Relaxed structures from a DFT study of Al substituting for Sc at the Σ5 (210)[001] symmetric tilt grain boundary in L12 Al3Sc

They can include metastable forms and reference structures, such as a clean host or a free molecule. Learned potentials proposed many of the starting structures, and made any amorphous part.

A periodic cell (Al127Sc41), relaxed in r2SCAN with the first 24 atoms held:
168
Lattice="12.2598 0 0 0 9.1379 0 0 0 26.415" pbc="T T T"
Al 2.043 1.541 0.216
Al 6.13 1.541 0.216
Al 10.217 1.541 0.216
Sc 0 8.482 0.871
Sc 4.087 8.482 0.871
Sc 8.173 8.482 0.871
Al 2.043 4.019 1.262
Al 6.13 4.019 1.262
Al 10.217 4.019 1.262
Al 0 2.273 1.929
Al 4.087 2.273 1.929
Al 8.173 2.273 1.929
Al 0 6.841 24.487
Al 4.087 6.841 24.487
Al 8.173 6.841 24.487
Al 2.043 8.588 25.153
Al 6.13 8.588 25.153
Al 10.217 8.588 25.153
Sc 0 3.913 25.544
Sc 4.087 3.913 25.544
Sc 8.173 3.913 25.544
Al 2.043 6.11 26.199
Al 6.13 6.11 26.199
Al 10.217 6.11 26.199
Al 2.046 6.927 2.255
Al 6.133 6.927 2.254
Al 10.219 6.927 2.254
Al 2.044 0.465 2.862
Al 6.131 0.464 2.866
Al 10.217 0.464 2.863
Sc 0.001 5.029 2.976
Sc 4.09 5.03 2.97
Sc 8.172 5.03 2.97
Al 0 7.799 3.831
Al 4.087 7.8 3.827
Al 8.174 7.799 3.827
Al 2.043 3.201 3.884
Al 6.129 3.202 3.886
Al 10.215 3.202 3.884
Sc -0.001 1.388 4.754
Sc 4.078 1.388 4.755
Sc 8.182 1.389 4.755
Al 2.05 5.928 4.809
Al 6.131 5.928 4.809
Al 10.211 5.928 4.809
Al 6.13 8.697 5.649
Al 0 4.109 5.704
Al 4.086 4.114 5.707
Al 8.172 4.114 5.707
Al 2.042 8.684 5.659
Al 10.218 8.683 5.659
Al 2.041 2.29 6.614
Al 6.13 2.296 6.603
Al 10.219 2.291 6.614
Sc 0 6.845 6.586
Sc 4.095 6.858 6.599
Sc 8.165 6.858 6.6
Al 4.086 0.466 7.508
Al 8.175 0.465 7.507
Al 2.043 5.034 7.547
Al 10.217 5.034 7.548
Al 0.003 0.444 7.564
Al 6.131 5.026 7.565
Sc 0.001 3.215 8.444
Al 2.041 7.793 8.405
Al 6.129 7.782 8.393
Al 10.217 7.791 8.405
Sc 4.076 3.202 8.467
Sc 8.185 3.201 8.467
Al 2.024 1.361 9.324
Al 6.13 1.391 9.32
Al 10.238 1.364 9.326
Al 4.071 5.93 9.386
Al 8.189 5.929 9.388
Al -0.001 5.959 9.375
Al 12.257 8.648 10.195
Sc 4.127 8.688 10.238
Sc 8.132 8.688 10.238
Al 2.022 4.133 10.342
Al 6.129 4.098 10.35
Al 10.237 4.133 10.341
Al 2.003 6.85 10.952
Al 6.128 6.754 10.952
Al 10.251 6.85 10.953
Al -0.001 2.269 11.225
Al 4.065 2.29 11.278
Al 8.195 2.29 11.277
Al 1.967 0.49 11.876
Al 10.292 0.488 11.876
Al 6.129 0.602 11.947
Sc 4.059 5.194 12.315
Sc 8.201 5.195 12.316
Sc -0.001 5.207 12.354
Al 2.006 2.99 12.98
Al 10.25 2.989 12.98
Al 6.128 3.058 12.991
Al 6.131 7.634 13.398
Al 2.029 7.604 13.454
Al 10.226 7.603 13.456
Sc -0.001 0.703 14.099
Sc 4.065 0.701 14.058
Sc 8.194 0.706 14.056
Al 6.131 5.165 14.443
Al 2.046 5.114 14.464
Al 10.215 5.113 14.465
Al 4.081 6.888 15.115
Al 8.177 6.887 15.116
Al 12.257 6.871 15.134
Al 2.046 2.241 15.462
Al 6.131 2.222 15.454
Al 10.216 2.242 15.462
Al 6.133 8.698 16.049
Al 2.044 8.703 16.071
Al 10.217 8.702 16.071
Sc 0 4.128 16.185
Sc 4.095 4.133 16.172
Sc 8.165 4.133 16.174
Al 0 1.363 17.042
Al 4.087 1.361 17.03
Al 8.173 1.361 17.029
Al 2.047 5.957 17.082
Al 6.131 5.956 17.082
Al 10.215 5.955 17.082
Sc 4.089 7.768 17.944
Sc 8.171 7.768 17.945
Al 2.047 3.231 18.02
Al 6.13 3.227 18.013
Al 10.213 3.231 18.02
Sc -0.001 7.767 17.951
Al 6.13 0.468 18.848
Al 2.045 0.468 18.856
Al 10.215 0.467 18.857
Al 4.087 5.042 18.908
Al 8.171 5.042 18.908
Al 12.259 5.042 18.914
Sc -0.001 2.299 19.81
Sc 4.088 2.299 19.808
Sc 8.171 2.299 19.808
Al 2.044 6.866 19.808
Al 6.13 6.869 19.807
Al 10.215 6.865 19.808
Al 0 8.692 20.707
Al 4.088 8.692 20.705
Al 8.171 8.692 20.705
Al 2.043 4.128 20.763
Al 6.129 4.127 20.763
Al 10.216 4.128 20.764
Al 2.043 1.366 21.601
Al 6.13 1.366 21.6
Al 10.216 1.366 21.601
Sc -0.001 5.964 21.669
Sc 4.087 5.963 21.667
Sc 8.171 5.963 21.667
Al 2.042 7.776 22.53
Al 6.128 7.777 22.529
Al 10.214 7.776 22.53
Al -0.001 3.231 22.585
Al 4.086 3.231 22.585
Al 8.172 3.231 22.585
Sc 0 0.462 23.441
Sc 4.086 0.461 23.441
Sc 8.173 0.462 23.441
Al 2.04 5.034 23.552
Al 6.126 5.034 23.552
Al 10.213 5.034 23.552
Al 2.042 2.359 24.16
Al 6.129 2.359 24.16
Al 10.216 2.359 24.16

A periodic cell (Al127Sc41), relaxed in r2SCAN with the first 24 atoms held:
168
Lattice="12.2598 0 0 0 9.1379 0 0 0 26.415" pbc="T T T"
Al 2.043 1.541 0.216
Al 6.13 1.541 0.216
Al 10.217 1.541 0.216
Sc 0 8.482 0.871
Sc 4.087 8.482 0.871
Sc 8.173 8.482 0.871
Al 2.043 4.019 1.262
Al 6.13 4.019 1.262
Al 10.217 4.019 1.262
Al 0 2.273 1.929
Al 4.087 2.273 1.929
Al 8.173 2.273 1.929
Al 0 6.841 24.487
Al 4.087 6.841 24.487
Al 8.173 6.841 24.487
Al 2.043 8.588 25.153
Al 6.13 8.588 25.153
Al 10.217 8.588 25.153
Sc 0 3.913 25.544
Sc 4.087 3.913 25.544
Sc 8.173 3.913 25.544
Al 2.043 6.11 26.199
Al 6.13 6.11 26.199
Al 10.217 6.11 26.199
Al 2.046 6.919 2.256
Al 6.132 6.919 2.258
Al 10.217 6.919 2.256
Al 2.045 0.456 2.864
Al 6.131 0.457 2.863
Al 10.215 0.457 2.865
Sc 0 5.023 2.976
Sc 4.089 5.023 2.976
Sc 8.172 5.022 2.976
Al 0 7.789 3.83
Al 4.087 7.788 3.835
Al 8.173 7.787 3.835
Al 2.044 3.192 3.883
Al 6.129 3.192 3.885
Al 10.213 3.192 3.883
Sc -0.001 1.377 4.752
Sc 4.089 1.376 4.752
Sc 8.17 1.376 4.753
Al 2.045 5.917 4.814
Al 6.131 5.919 4.823
Al 10.214 5.917 4.814
Al -0.001 4.102 5.704
Al 4.085 4.102 5.71
Al 8.173 4.103 5.711
Al 2.046 8.675 5.66
Al 6.13 8.674 5.665
Al 10.213 8.675 5.662
Al 2.049 2.27 6.601
Al 6.13 2.272 6.608
Al 10.211 2.271 6.602
Sc -0.001 6.844 6.595
Sc 4.08 6.841 6.616
Sc 8.18 6.841 6.617
Al -0.001 0.435 7.508
Al 4.083 0.439 7.52
Al 8.179 0.439 7.52
Al 2.037 4.998 7.554
Al 6.131 5.021 7.573
Al 10.222 4.998 7.555
Sc 0.001 3.149 8.44
Al 2.031 7.75 8.432
Al 6.13 7.776 8.413
Al 10.227 7.751 8.433
Sc 4.094 3.17 8.458
Sc 8.166 3.17 8.459
Al 6.13 1.346 9.329
Al 2.046 1.355 9.319
Al 10.216 1.355 9.319
Al 4.061 5.903 9.399
Al 8.197 5.901 9.4
Al 12.258 5.867 9.4
Sc -0.001 8.691 10.249
Al 2.026 4.09 10.343
Al 6.128 4.102 10.337
Al 10.232 4.093 10.341
Sc 4.053 8.661 10.28
Sc 8.204 8.662 10.279
Al 6.127 6.779 10.942
Al 1.95 6.692 11.04
Al 10.305 6.692 11.039
Al 4.09 2.31 11.279
Al 8.166 2.309 11.279
Al 12.258 2.352 11.285
Al 6.129 0.572 11.933
Al 2.019 0.625 11.953
Al 10.239 0.625 11.954
Sc 4.133 5.22 12.325
Sc 8.123 5.22 12.327
Al -0.001 5.011 12.413
Al 6.124 3.042 13.001
Al 2.064 3.077 13.012
Al 10.188 3.076 13.013
Al 6.129 7.63 13.406
Al 2.097 7.717 13.444
Al 10.162 7.716 13.444
Sc 0 0.729 14.082
Sc 4.111 0.726 14.081
Sc 8.148 0.726 14.08
Al 2.015 5.245 14.385
Al 10.242 5.243 14.385
Al 6.13 5.16 14.469
Al 4.1 6.923 15.132
Al 8.157 6.92 15.132
Al 12.258 6.968 15.103
Al 2.042 2.25 15.465
Al 6.129 2.264 15.475
Al 10.217 2.25 15.466
Sc 0 4.169 16.129
Al 2.047 8.74 16.082
Al 6.131 8.722 16.07
Al 10.216 8.74 16.081
Sc 4.073 4.163 16.157
Sc 8.186 4.161 16.157
Al 0 1.393 17.037
Al 4.085 1.39 17.037
Al 8.172 1.39 17.037
Al 2.035 5.984 17.063
Al 6.131 5.976 17.085
Al 10.226 5.983 17.062
Sc 4.084 7.791 17.95
Sc 8.175 7.791 17.95
Al 2.038 3.259 18.003
Al 6.129 3.261 18.015
Al 10.222 3.258 18.004
Sc -0.001 7.799 17.959
Al 2.042 0.493 18.853
Al 6.13 0.49 18.851
Al 10.217 0.493 18.852
Al -0.001 5.063 18.892
Al 4.081 5.061 18.901
Al 8.176 5.06 18.9
Sc -0.001 2.321 19.807
Sc 4.084 2.319 19.806
Sc 8.174 2.318 19.806
Al 2.042 6.882 19.803
Al 6.129 6.882 19.803
Al 10.216 6.883 19.803
Al 0 8.709 20.706
Al 4.086 8.708 20.705
Al 8.174 8.708 20.705
Al 2.042 4.145 20.758
Al 6.128 4.142 20.761
Al 10.216 4.144 20.759
Al 2.042 1.383 21.6
Al 6.129 1.38 21.6
Al 10.216 1.381 21.601
Sc 4.085 5.976 21.663
Sc 8.173 5.975 21.663
Sc 12.259 5.976 21.662
Al 2.041 7.786 22.528
Al 6.128 7.786 22.529
Al 10.215 7.786 22.529
Al 0 3.243 22.584
Al 4.086 3.242 22.583
Al 8.172 3.242 22.584
Sc 0 0.469 23.441
Sc 4.086 0.468 23.44
Sc 8.174 0.468 23.441
Al 2.041 5.041 23.55
Al 6.127 5.039 23.549
Al 10.214 5.041 23.551
Al 2.043 2.367 24.159
Al 6.129 2.365 24.158
Al 10.216 2.368 24.16

A periodic cell (Al127Sc41), relaxed in r2SCAN with the first 24 atoms held:
168
Lattice="12.2598 0 0 0 9.1379 0 0 0 26.415" pbc="T T T"
Al 2.043 1.541 0.216
Al 6.13 1.541 0.216
Al 10.217 1.541 0.216
Sc 0 8.482 0.871
Sc 4.087 8.482 0.871
Sc 8.173 8.482 0.871
Al 2.043 4.019 1.262
Al 6.13 4.019 1.262
Al 10.217 4.019 1.262
Al 0 2.273 1.929
Al 4.087 2.273 1.929
Al 8.173 2.273 1.929
Al 0 6.841 24.487
Al 4.087 6.841 24.487
Al 8.173 6.841 24.487
Al 2.043 8.588 25.153
Al 6.13 8.588 25.153
Al 10.217 8.588 25.153
Sc 0 3.913 25.544
Sc 4.087 3.913 25.544
Sc 8.173 3.913 25.544
Al 2.043 6.11 26.199
Al 6.13 6.11 26.199
Al 10.217 6.11 26.199
Al 2.046 6.925 2.255
Al 6.132 6.925 2.255
Al 10.218 6.924 2.254
Al 2.044 0.461 2.861
Al 6.13 0.463 2.866
Al 10.217 0.46 2.862
Sc 0 5.027 2.976
Sc 4.089 5.028 2.973
Sc 8.171 5.028 2.974
Al -0.001 7.796 3.829
Al 4.085 7.796 3.828
Al 8.174 7.796 3.827
Al 2.043 3.2 3.884
Al 6.128 3.198 3.887
Al 10.214 3.2 3.883
Sc -0.001 1.388 4.74
Sc 4.074 1.384 4.755
Sc 8.183 1.384 4.754
Al 2.046 5.928 4.811
Al 6.13 5.926 4.813
Al 10.214 5.927 4.811
Al 4.082 4.11 5.706
Al 8.175 4.11 5.706
Al 12.258 4.108 5.707
Al 2.033 8.683 5.661
Al 6.129 8.693 5.65
Al 10.226 8.683 5.662
Al 2.03 2.283 6.612
Al 6.128 2.285 6.601
Al 10.228 2.284 6.612
Sc -0.001 6.85 6.591
Sc 4.09 6.854 6.597
Sc 8.169 6.854 6.597
Al 4.078 0.458 7.505
Al 8.181 0.458 7.505
Al 0 0.435 7.567
Al 2.035 5.035 7.556
Al 6.129 5.014 7.552
Al 10.224 5.034 7.555
Sc 0 3.201 8.449
Al 2.003 7.799 8.435
Al 6.129 7.774 8.386
Al 10.254 7.799 8.435
Sc 4.07 3.192 8.46
Sc 8.188 3.192 8.46
Al 1.995 1.332 9.325
Al 10.264 1.331 9.324
Al 6.129 1.381 9.312
Al 4.108 5.914 9.36
Al 8.15 5.914 9.361
Al 12.258 6.008 9.377
Sc 4.119 8.679 10.227
Sc 8.137 8.679 10.227
Al 2.021 4.103 10.333
Al 6.128 4.092 10.335
Al 10.235 4.103 10.331
Al 2.091 6.774 10.935
Al 10.163 6.775 10.936
Al 6.127 6.755 10.957
Al 12.258 2.25 11.21
Al 4.091 2.294 11.262
Al 8.164 2.295 11.261
Al 2.041 0.534 11.879
Al 10.215 0.533 11.878
Al 6.128 0.574 11.939
Al 12.258 8.007 11.891
Sc 12.258 5.144 12.292
Sc 4.083 5.16 12.312
Sc 8.173 5.159 12.313
Al 2.013 2.99 12.987
Al 6.126 3.034 12.989
Al 10.238 2.989 12.987
Al 2.161 7.618 13.446
Al 6.128 7.619 13.416
Al 10.095 7.619 13.445
Sc 4.092 0.71 14.073
Sc 8.165 0.712 14.071
Sc 12.258 0.737 14.084
Al 2.059 5.132 14.448
Al 10.199 5.132 14.447
Al 6.13 5.137 14.456
Al 12.257 6.895 15.065
Al 4.111 6.879 15.152
Al 8.145 6.879 15.153
Al 2.053 2.243 15.467
Al 6.129 2.243 15.466
Al 10.206 2.243 15.467
Al 2.045 8.706 16.062
Al 6.131 8.711 16.073
Al 10.215 8.706 16.062
Sc -0.001 4.139 16.153
Sc 4.09 4.136 16.183
Sc 8.169 4.136 16.184
Al -0.001 1.37 17.041
Al 4.088 1.366 17.039
Al 8.17 1.365 17.038
Al 2.043 5.962 17.073
Al 6.13 5.961 17.091
Al 10.217 5.96 17.072
Sc -0.001 7.77 17.935
Al 2.039 3.236 18.018
Al 6.129 3.233 18.023
Al 10.22 3.237 18.018
Sc 4.084 7.774 17.951
Sc 8.175 7.772 17.952
Al 2.04 0.473 18.853
Al 6.129 0.472 18.855
Al 10.219 0.472 18.853
Al 4.081 5.046 18.913
Al 8.176 5.045 18.913
Al 12.258 5.045 18.901
Sc -0.001 2.303 19.813
Sc 4.085 2.303 19.811
Sc 8.173 2.303 19.812
Al 2.04 6.868 19.804
Al 6.129 6.87 19.809
Al 10.219 6.868 19.804
Al 0 8.694 20.704
Al 4.086 8.695 20.707
Al 8.173 8.695 20.707
Al 2.042 4.131 20.763
Al 6.129 4.13 20.767
Al 10.217 4.131 20.763
Al 2.042 1.369 21.602
Al 6.129 1.368 21.602
Al 10.216 1.369 21.602
Sc -0.001 5.966 21.666
Sc 4.085 5.966 21.668
Sc 8.173 5.966 21.669
Al 2.041 7.777 22.53
Al 6.127 7.779 22.529
Al 10.215 7.777 22.53
Al 4.085 3.234 22.586
Al 8.174 3.233 22.586
Al 12.258 3.233 22.586
Sc 0 0.463 23.44
Sc 4.085 0.463 23.443
Sc 8.174 0.463 23.441
Al 2.04 5.035 23.552
Al 6.127 5.036 23.552
Al 10.214 5.035 23.552
Al 2.041 2.361 24.161
Al 6.13 2.36 24.16
Al 10.216 2.361 24.161

A periodic cell (Al127Sc41), relaxed in r2SCAN with the first 24 atoms held:
168
Lattice="12.2598 0 0 0 9.1379 0 0 0 26.415" pbc="T T T"
Al 2.043 1.541 0.216
Al 6.13 1.541 0.216
Al 10.217 1.541 0.216
Sc 0 8.482 0.871
Sc 4.087 8.482 0.871
Sc 8.173 8.482 0.871
Al 2.043 4.019 1.262
Al 6.13 4.019 1.262
Al 10.217 4.019 1.262
Al 0 2.273 1.929
Al 4.087 2.273 1.929
Al 8.173 2.273 1.929
Al 0 6.841 24.487
Al 4.087 6.841 24.487
Al 8.173 6.841 24.487
Al 2.043 8.588 25.153
Al 6.13 8.588 25.153
Al 10.217 8.588 25.153
Sc 0 3.913 25.544
Sc 4.087 3.913 25.544
Sc 8.173 3.913 25.544
Al 2.043 6.11 26.199
Al 6.13 6.11 26.199
Al 10.217 6.11 26.199
Al 2.047 6.918 2.253
Al 6.132 6.918 2.254
Al 10.216 6.917 2.253
Al 2.047 0.455 2.857
Al 6.131 0.455 2.858
Al 10.214 0.454 2.858
Sc 0.001 5.021 2.971
Sc 4.089 5.022 2.972
Sc 8.172 5.021 2.972
Al -0.001 7.786 3.823
Al 4.088 7.786 3.827
Al 8.172 7.785 3.828
Al 2.045 3.192 3.877
Al 6.128 3.191 3.88
Al 10.211 3.191 3.877
Sc -0.001 1.377 4.732
Sc 4.09 1.376 4.744
Sc 8.168 1.376 4.744
Al 2.046 5.913 4.808
Al 6.13 5.916 4.814
Al 10.214 5.912 4.808
Al 2.048 8.673 5.639
Al 10.211 8.673 5.64
Al 0 4.097 5.695
Al 4.084 4.098 5.704
Al 8.173 4.099 5.704
Al 6.129 8.675 5.657
Al 2.048 2.273 6.591
Al 6.129 2.271 6.604
Al 10.211 2.272 6.591
Sc 0 6.842 6.589
Sc 4.087 6.836 6.603
Sc 8.174 6.837 6.604
Al 0 0.448 7.455
Al 4.088 0.44 7.502
Al 8.173 0.441 7.502
Al 2.041 4.993 7.544
Al 10.219 4.992 7.544
Al 6.13 5.011 7.561
Sc 0 3.157 8.437
Al 2.055 7.757 8.385
Al 6.13 7.763 8.406
Al 10.203 7.758 8.386
Sc 4.094 3.168 8.457
Sc 8.166 3.168 8.457
Al 6.13 1.347 9.323
Al 2.05 1.361 9.3
Al 10.211 1.361 9.299
Al 4.095 5.897 9.382
Al 8.164 5.895 9.382
Al 12.258 5.859 9.378
Sc -0.001 8.674 10.107
Al 6.129 4.086 10.342
Sc 4.062 8.666 10.26
Sc 8.195 8.667 10.258
Al 2.011 4.101 10.351
Al 10.246 4.103 10.351
Al 2.023 6.736 10.98
Al 10.233 6.737 10.981
Al 6.127 6.777 10.966
Al 12.257 2.317 11.241
Al 4.08 2.291 11.277
Al 8.176 2.29 11.279
Al 1.974 0.542 11.923
Al 10.281 0.539 11.923
Al 6.129 0.556 11.929
Sc 4.117 5.169 12.317
Sc 8.14 5.17 12.318
Al 0.001 7.4 12.566
Al 2.026 3.038 12.995
Al 6.127 3.024 12.998
Al 10.223 3.036 12.994
Al 6.127 7.626 13.441
Al 2.452 7.691 13.437
Al 9.811 7.689 13.439
Sc 12.256 0.73 14.085
Sc 4.119 0.783 14.077
Sc 8.138 0.779 14.077
Al 1.978 5.243 14.35
Al 10.28 5.239 14.35
Al 6.13 5.132 14.48
Al 4.151 6.88 15.226
Al 8.105 6.88 15.226
Al 12.256 6.955 15.183
Al 2.04 2.251 15.467
Al 6.129 2.284 15.491
Al 10.217 2.252 15.467
Sc -0.001 4.17 16.149
Al 2.079 8.734 16.091
Al 6.13 8.735 16.103
Al 10.182 8.735 16.091
Sc 4.074 4.149 16.185
Sc 8.184 4.149 16.186
Al 12.258 1.392 17.048
Al 4.086 1.385 17.054
Al 8.172 1.385 17.054
Al 2.05 5.985 17.063
Al 6.131 5.962 17.122
Al 10.21 5.984 17.063
Al 2.035 3.256 18.013
Al 6.129 3.258 18.039
Al 10.223 3.256 18.014
Sc 4.092 7.788 17.987
Sc 8.167 7.789 17.986
Sc 12.259 7.799 17.952
Al 2.04 0.491 18.862
Al 6.13 0.493 18.873
Al 10.218 0.492 18.863
Al 4.077 5.056 18.921
Al 8.18 5.056 18.922
Al 12.258 5.068 18.902
Sc -0.001 2.325 19.815
Sc 4.081 2.317 19.818
Sc 8.177 2.317 19.819
Al 2.04 6.881 19.811
Al 6.129 6.88 19.828
Al 10.218 6.88 19.811
Al 0 8.711 20.713
Al 4.085 8.709 20.722
Al 8.174 8.709 20.722
Al 2.041 4.144 20.768
Al 6.129 4.141 20.774
Al 10.217 4.144 20.769
Al 2.039 1.382 21.608
Al 6.129 1.379 21.611
Al 10.218 1.381 21.608
Sc -0.001 5.976 21.667
Sc 4.084 5.975 21.675
Sc 8.174 5.975 21.676
Al 2.039 7.787 22.533
Al 6.127 7.787 22.539
Al 10.216 7.787 22.534
Al -0.001 3.244 22.59
Al 4.085 3.243 22.591
Al 8.173 3.242 22.591
Sc 0 0.471 23.448
Sc 4.084 0.471 23.45
Sc 8.175 0.47 23.45
Al 2.039 5.041 23.554
Al 6.127 5.04 23.557
Al 10.215 5.042 23.555
Al 2.041 2.369 24.164
Al 6.129 2.367 24.163
Al 10.217 2.369 24.164

A periodic cell (Al127Sc41), relaxed in r2SCAN with the first 24 atoms held:
168
Lattice="12.2598 0 0 0 9.1379 0 0 0 26.415" pbc="T T T"
Al 2.043 1.541 0.216
Al 6.13 1.541 0.216
Al 10.217 1.541 0.216
Sc 0 8.482 0.871
Sc 4.087 8.482 0.871
Sc 8.173 8.482 0.871
Al 2.043 4.019 1.262
Al 6.13 4.019 1.262
Al 10.217 4.019 1.262
Al 0 2.273 1.929
Al 4.087 2.273 1.929
Al 8.173 2.273 1.929
Al 0 6.841 24.487
Al 4.087 6.841 24.487
Al 8.173 6.841 24.487
Al 2.043 8.588 25.153
Al 6.13 8.588 25.153
Al 10.217 8.588 25.153
Sc 0 3.913 25.544
Sc 4.087 3.913 25.544
Sc 8.173 3.913 25.544
Al 2.043 6.11 26.199
Al 6.13 6.11 26.199
Al 10.217 6.11 26.199
Al 2.043 6.919 2.254
Al 6.132 6.919 2.251
Al 10.221 6.92 2.253
Al 2.042 0.455 2.86
Al 6.13 0.456 2.854
Al 10.219 0.455 2.86
Sc 0 5.021 2.974
Sc 4.086 5.023 2.969
Sc 8.175 5.023 2.968
Al 0 7.786 3.83
Al 4.084 7.787 3.825
Al 8.175 7.787 3.824
Al 2.04 3.191 3.88
Al 6.128 3.19 3.873
Al 10.217 3.191 3.88
Sc -0.001 1.374 4.75
Sc 4.084 1.375 4.738
Sc 8.174 1.375 4.738
Al 2.041 5.915 4.81
Al 6.13 5.917 4.806
Al 10.219 5.915 4.81
Al 6.129 8.673 5.643
Al -0.001 4.099 5.71
Al 4.081 4.102 5.692
Al 8.176 4.103 5.692
Al 2.041 8.671 5.654
Al 10.217 8.672 5.654
Al 2.041 2.268 6.598
Al 6.129 2.269 6.581
Al 10.217 2.269 6.598
Sc 0 6.841 6.603
Sc 4.078 6.838 6.596
Sc 8.182 6.838 6.596
Al 0 0.437 7.513
Al 4.075 0.435 7.488
Al 8.185 0.436 7.487
Al 6.13 5.022 7.543
Al 2.036 4.995 7.555
Al 10.224 4.995 7.556
Sc 4.099 3.164 8.418
Sc 8.161 3.166 8.418
Al 2.03 7.75 8.42
Al 6.129 7.766 8.372
Al 10.228 7.75 8.42
Sc 0 3.153 8.469
Al 6.13 1.336 9.279
Al 2.054 1.355 9.318
Al 10.207 1.355 9.318
Al -0.001 5.866 9.429
Al 4.063 5.897 9.373
Al 8.195 5.897 9.373
Sc 4.076 8.653 10.225
Sc 8.181 8.653 10.223
Al 2.058 4.089 10.345
Al 6.13 4.118 10.298
Al 10.2 4.089 10.346
Sc -0.001 8.685 10.258
Al 6.127 6.798 10.918
Al 1.968 6.703 11.031
Al 10.286 6.704 11.029
Al 4.158 2.275 11.173
Al 8.1 2.274 11.172
Al 12.258 2.307 11.289
Al 6.129 0.543 11.92
Al 2.058 0.578 11.939
Al 10.201 0.579 11.938
Sc 4.151 5.278 12.311
Sc 8.106 5.281 12.313
Al 2.448 3.027 12.991
Al 6.128 3.031 12.978
Al 9.807 3.027 12.991
Al 6.129 7.607 13.405
Al 2.106 7.669 13.455
Al 10.157 7.667 13.456
Al 12.258 3.571 13.641
Sc 0 0.644 14.095
Sc 4.104 0.684 14.097
Sc 8.155 0.682 14.097
Al 1.988 5.186 14.399
Al 10.271 5.185 14.402
Al 6.13 5.141 14.472
Al 4.108 6.905 15.145
Al 8.15 6.903 15.144
Al -0.001 6.969 15.149
Al 1.991 2.286 15.447
Al 10.27 2.286 15.446
Al 6.131 2.246 15.466
Al 6.131 8.706 16.072
Al 2.04 8.751 16.095
Al 10.224 8.752 16.095
Sc 4.064 4.144 16.152
Sc 8.195 4.143 16.152
Sc 0 4.214 16.303
Al 4.078 1.386 17.038
Al 8.181 1.386 17.038
Al 0.001 1.387 17.086
Al 2.056 5.993 17.088
Al 6.131 5.966 17.086
Al 10.205 5.992 17.089
Al 2.054 3.249 18.033
Al 10.206 3.248 18.034
Al 6.13 3.252 18.012
Sc 0 7.793 17.98
Sc 4.087 7.789 17.956
Sc 8.172 7.79 17.956
Al 6.13 0.491 18.844
Al 2.044 0.488 18.87
Al 10.216 0.488 18.871
Al 4.088 5.056 18.909
Al 8.171 5.056 18.909
Al -0.001 5.076 18.959
Sc 0 2.323 19.831
Sc 4.089 2.314 19.813
Sc 8.171 2.314 19.814
Al 2.048 6.883 19.82
Al 6.129 6.877 19.808
Al 10.21 6.884 19.82
Al 0 8.708 20.722
Al 4.091 8.706 20.712
Al 8.171 8.706 20.713
Al 2.048 4.142 20.778
Al 6.129 4.141 20.759
Al 10.21 4.143 20.779
Al 2.046 1.381 21.61
Al 6.13 1.378 21.604
Al 10.214 1.38 21.611
Sc -0.001 5.978 21.683
Sc 4.09 5.974 21.67
Sc 8.168 5.974 21.669
Al 2.044 7.786 22.536
Al 6.129 7.784 22.535
Al 10.212 7.787 22.536
Al 0.001 3.244 22.597
Al 4.088 3.24 22.588
Al 8.171 3.24 22.588
Sc 0 0.471 23.45
Sc 4.088 0.469 23.446
Sc 8.172 0.47 23.446
Al 2.044 5.04 23.556
Al 6.128 5.039 23.554
Al 10.211 5.041 23.557
Al 2.046 2.366 24.165
Al 6.129 2.366 24.161
Al 10.214 2.368 24.164
